Relaxed point defects in TeSiO5 (C2/c)

Each is one defect in a periodic cell, named by the atoms that it adds and removes. Nearby atoms may have rearranged, and its site needn't be the most stable one. Unless it was free, the lattice is the bulk crystal's, which may come from another functional.

One O vacancy (O59Si12Te12), relaxed in r2SCAN:
83
Lattice="6.6858 -8.1809 0.0141 3.0731 8.1809 -6.3576 9.759 24.5426 -6.3435" pbc="T T T"
O 14.574 29.164 -12.172
O 17.941 25.001 -12.149
Si 15.402 21.89 -11.108
O 15.408 25.275 -11.115
Si 12.054 26.006 -11.096
O 12.044 29.374 -11.096
O 14.355 22.845 -10.302
O 11.012 26.936 -10.25
O 16.203 20.957 -10.058
O 12.873 25.046 -10.084
Te 14.644 16.394 -9.518
Te 11.312 20.474 -9.533
Te 14.63 24.556 -9.525
O 13.119 11.811 -9.02
O 9.725 15.894 -8.991
O 13.061 19.966 -8.967
O 9.714 24.063 -8.979
O 11.607 14.038 -8.847
O 8.244 18.079 -8.762
O 11.585 22.185 -8.752
O 14.921 18.094 -8.713
Si 13.884 10.863 -7.954
O 10.586 11.596 -7.997
Si 10.557 14.943 -7.983
O 7.202 15.646 -7.93
O 13.867 15.638 -7.946
Si 13.862 19.041 -7.906
O 10.524 19.746 -7.941
Si 10.529 23.126 -7.939
O 9.513 13.989 -7.172
O 6.143 9.911 -7.123
O 12.823 9.919 -7.147
O 12.817 18.071 -7.114
O 9.47 22.186 -7.128
O 9.452 5.873 -7.03
O 11.345 7.729 -6.889
O 8.026 11.798 -6.937
O 11.355 15.86 -6.917
O 7.994 19.971 -6.906
Te 6.419 8.196 -6.355
Te 9.787 12.283 -6.39
Te 13.105 8.22 -6.343
Te 13.104 16.358 -6.347
Te 9.743 20.476 -6.344
Te 9.725 4.118 -6.247
O 8.179 8.684 -5.796
O 11.533 12.771 -5.8
O 8.167 16.909 -5.793
O 11.54 4.596 -5.749
O 10.045 2.325 -5.582
O 6.71 6.48 -5.573
O 10.048 10.564 -5.623
O 6.706 14.693 -5.572
O 13.38 14.651 -5.565
O 10.03 18.775 -5.549
Si 8.999 1.384 -4.764
Si 5.638 5.534 -4.784
O 5.646 8.92 -4.768
Si 9.002 9.637 -4.779
O 9.014 13.005 -4.781
Si 5.672 13.738 -4.755
O 12.343 8.953 -4.746
O 11.282 6.501 -3.954
O 7.956 10.589 -3.968
O 7.95 2.317 -3.941
O 4.612 6.472 -3.941
O 6.454 4.566 -3.784
O 9.812 0.46 -3.717
O 9.819 8.713 -3.732
O 6.486 12.808 -3.716
Te 8.263 4.103 -3.268
Te 4.888 8.186 -3.171
Te 8.194 -4.066 -3.128
O 6.618 -0.477 -2.593
O 3.269 3.633 -2.588
O 8.464 -2.353 -2.357
O 5.141 1.732 -2.42
O 4.1 -0.716 -1.591
Si 4.108 2.68 -1.589
O 7.399 -4.752 -1.521
Si 7.427 -1.399 -1.535
O 4.871 -4.551 -0.501
O 1.587 -0.489 -0.55
